Relaxed point defects in HfZrO4 (P-4m2)

Each is one defect in a periodic cell, named by the atoms that it adds and removes. Nearby atoms may have rearranged, and its site needn't be the most stable one. Unless it was free, the lattice is the bulk crystal's, which may come from another functional.

N in place of one O atom (Hf10NO39Zr10, charge +3), loosely relaxed in HSE06:
60
Lattice="3.5889 7.1778 -5.2154 3.5889 7.1778 5.2154 7.1778 -3.5889 -5.2154" pbc="T T T"
Zr 9.033 1.828 -7.822
Zr 8.797 5.392 -7.665
O 12.161 7.117 -7.576
O 8.851 -0.011 -7.116
O 8.959 3.567 -6.667
O 9.03 7.196 -6.709
O 7.147 1.848 -6.362
O 10.814 5.298 -6.371
O 7.269 5.409 -6.175
Hf 7.012 0.076 -5.345
Hf 10.696 7.139 -5.273
Hf 7.2 3.542 -5.24
Hf 7.118 7.211 -5.099
O 5.383 -0.167 -4.103
O 5.472 3.617 -4.096
O 8.94 3.619 -4.096
O 8.985 7.255 -4.14
O 12.731 10.982 -4.065
O 5.258 7.291 -4.044
O 7.161 1.796 -3.792
O 3.605 5.31 -3.757
O 10.735 5.403 -3.668
O 7.206 9.007 -3.655
O 10.876 9.036 -3.739
N 8.148 -0.672 -3.582
O 3.636 1.781 -3.644
O 7.148 5.566 -3.566
Zr 8.927 2.009 -2.656
Zr 9.085 9.006 -2.681
Zr 5.432 1.753 -2.605
Zr 5.36 5.272 -2.579
Zr 8.962 5.46 -2.572
Zr 5.591 8.677 -2.397
O 1.708 -0.113 -1.455
O 5.359 3.523 -1.496
O 9.023 3.635 -1.471
O 8.963 7.235 -1.52
O 8.954 10.773 -1.489
O 5.39 6.97 -1.355
O 7.278 1.815 -1.088
O 3.531 5.315 -1.085
O 7.002 12.42 -1.145
O 3.513 1.744 -1.033
O 7.253 5.338 -0.957
O 7.101 8.936 -0.996
O 10.763 5.365 -0.89
Hf 7.182 14.212 -0.102
Hf 3.746 3.523 -0.041
Hf 3.576 7.129 -0.002
Hf 7.313 3.574 0.056
Hf 7.143 7.082 0.113
Hf 7.311 10.712 0.065
O 1.751 3.491 0.605
O 5.394 10.682 0.557
O 5.444 3.559 1.064
O 5.339 7.169 1.138
O 3.532 5.32 1.466
O 7.101 5.367 1.63
Zr 5.26 5.332 2.587
Zr 5.371 8.888 2.619

N in place of one O atom (Hf10NO39Zr10, charge +2, atomic moments summing to 0.7 μB), loosely relaxed in HSE06:
60
Lattice="3.5889 7.1778 -5.2154 3.5889 7.1778 5.2154 7.1778 -3.5889 -5.2154" pbc="T T T"
N 10.767 5.382 -8.852
Zr 8.935 1.825 -7.837
Zr 8.853 5.45 -7.77
O 8.71 -0.051 -6.802
O 8.949 3.652 -6.796
O 7.184 1.958 -6.339
O 7.077 5.506 -6.291
O 10.766 5.384 -6.231
Hf 7.148 3.724 -5.261
Hf 7.203 0.307 -5.232
Hf 10.748 3.585 -5.222
Hf 10.784 7.18 -5.22
Hf 7.154 7.269 -5.184
O 7.177 -1.795 -5.013
O 8.993 0.07 -4.182
O 5.383 3.589 -4.22
O 8.936 3.648 -4.226
O 8.943 7.149 -4.196
O 12.539 10.695 -4.183
O 5.415 0.009 -4.147
O 5.352 7.169 -4.149
O 7.195 1.813 -3.718
O 3.574 5.364 -3.72
O 7.124 5.387 -3.712
O 10.759 8.91 -3.721
O 7.206 8.959 -3.696
O 10.766 5.385 -3.565
Zr 8.898 5.364 -2.709
Zr 5.419 1.808 -2.633
Zr 9.01 1.765 -2.621
Zr 5.347 5.37 -2.633
Zr 5.503 8.907 -2.555
Zr 9.026 8.933 -2.617
O 5.384 3.589 -1.565
O 9.236 3.64 -1.587
O 9.242 7.091 -1.561
O 5.41 10.703 -1.58
O 8.973 10.767 -1.612
O 5.388 0.06 -1.525
O 5.379 7.117 -1.526
O 3.511 1.827 -1.081
O 7.278 1.825 -1.083
O 3.488 5.352 -1.084
O 7.255 5.351 -1.081
O 7.279 8.85 -1.075
O 7.172 12.398 -1.125
Hf 3.599 3.599 0.002
Hf 7.168 3.578 0.002
Hf 7.201 7.087 0.031
Hf 7.206 10.632 -0.046
Hf 7.153 14.048 -0.017
O 5.383 3.591 1.003
O 5.411 7.208 1.018
O 5.419 10.709 0.989
O 3.595 5.446 1.493
O 7.151 5.398 1.519
O 7.232 8.969 1.503
Zr 5.457 8.993 2.506
Zr 5.328 5.421 2.596
O 5.115 7.265 3.654

N in place of one O atom (Hf10NO39Zr10, charge +1), loosely relaxed in HSE06:
60
Lattice="3.5889 7.1778 -5.2154 3.5889 7.1778 5.2154 7.1778 -3.5889 -5.2154" pbc="T T T"
Zr 8.911 1.816 -7.817
Zr 8.955 5.434 -7.84
O 8.725 -0.055 -6.794
O 8.936 3.644 -6.794
O 7.174 1.92 -6.29
O 7.076 5.493 -6.283
O 10.767 5.383 -6.239
Hf 7.161 3.713 -5.268
Hf 7.201 0.247 -5.157
Hf 10.756 3.576 -5.227
Hf 10.776 7.189 -5.226
Hf 7.168 7.254 -5.211
O 7.178 -1.794 -5.137
O 5.357 0.071 -4.183
O 5.383 3.59 -4.236
O 8.95 3.626 -4.229
O 5.408 7.109 -4.183
O 8.939 7.135 -4.211
O 12.492 10.667 -4.186
N 7.178 -1.794 -3.673
O 7.204 1.793 -3.669
O 7.146 5.342 -3.701
O 3.564 5.385 -3.669
O 10.733 8.883 -3.687
O 7.188 8.951 -3.695
O 10.766 5.385 -3.563
Zr 8.906 5.354 -2.699
Zr 5.408 1.804 -2.643
Zr 9.034 1.773 -2.6
Zr 5.358 5.373 -2.642
Zr 5.4 8.922 -2.623
Zr 8.994 8.92 -2.596
O 5.408 0.05 -1.554
O 5.385 3.589 -1.578
O 9.221 3.644 -1.579
O 5.362 7.127 -1.554
O 9.214 7.083 -1.572
O 5.422 10.711 -1.58
O 8.973 10.767 -1.622
O 3.536 1.823 -1.083
O 7.275 1.826 -1.051
O 3.492 5.351 -1.052
O 7.231 5.354 -1.083
O 7.279 8.863 -1.067
O 7.182 12.436 -1.076
Hf 7.193 10.643 -0.053
Hf 3.611 3.589 -0.001
Hf 7.156 3.588 -0.002
Hf 7.186 7.1 0.004
Hf 7.154 14.108 0.057
O 5.383 3.59 1
O 1.862 3.689 1.029
O 5.415 7.224 1.004
O 5.404 10.73 0.986
O 7.167 5.406 1.52
O 3.622 5.474 1.528
O 7.21 9.017 1.515
Zr 5.45 9.002 2.515
Zr 5.361 5.434 2.619
O 5.143 7.273 3.644

N in place of one O atom (Hf10NO39Zr10, atomic moments summing to 0.8 μB), relaxed in HSE06:
60
Lattice="3.5889 7.1778 -5.2154 3.5889 7.1778 5.2154 7.1778 -3.5889 -5.2154" pbc="T T T"
Zr 8.962 1.786 -7.834
Zr 8.959 5.36 -7.776
O 8.979 3.567 -6.781
O 8.947 7.168 -6.773
O 12.55 7.203 -6.782
O 7.174 1.789 -6.231
O 7.165 5.372 -6.205
O 10.764 5.385 -6.231
Hf 7.253 -0.038 -5.257
Hf 7.164 3.564 -5.203
Hf 7.139 7.181 -5.198
Hf 10.758 7.172 -5.201
O 5.472 -0.046 -4.192
O 5.386 3.59 -4.186
O 8.962 3.634 -4.203
O 5.296 7.23 -4.19
O 8.955 7.155 -4.202
O 12.524 10.694 -4.207
N 7.181 -1.794 -3.722
O 10.769 5.383 -3.674
O 3.634 1.744 -3.63
O 7.191 1.842 -3.634
O 3.58 5.33 -3.631
O 7.135 5.444 -3.63
O 10.749 8.912 -3.632
O 7.172 8.962 -3.631
Zr 5.414 1.783 -2.587
Zr 8.987 1.806 -2.618
Zr 5.356 5.397 -2.586
Zr 8.962 5.402 -2.64
Zr 5.403 8.997 -2.559
Zr 8.962 8.969 -2.592
O 1.823 0.005 -1.568
O 1.799 3.58 -1.575
O 5.384 3.591 -1.559
O 8.972 3.601 -1.576
O 5.403 7.19 -1.555
O 8.937 7.18 -1.569
O 8.972 10.768 -1.561
O 10.764 5.389 -1.12
O 3.592 1.802 -0.997
O 7.156 1.793 -1.005
O 3.608 5.389 -1.004
O 7.175 5.378 -0.997
O 7.183 8.988 -0.99
O 7.181 12.569 -1.013
Hf 3.612 3.591 -0.012
Hf 7.156 3.589 -0.009
Hf 10.696 3.637 -0.046
Hf 3.602 7.187 0.017
Hf 7.22 7.176 0.015
Hf 7.194 10.795 0.016
O 5.384 3.594 1.034
O 1.837 3.668 1.009
O 5.405 7.203 1.015
O 5.392 10.728 1.013
O 7.187 5.399 1.585
O 3.609 5.454 1.585
Zr 5.397 5.391 2.623
Zr 5.397 8.958 2.576
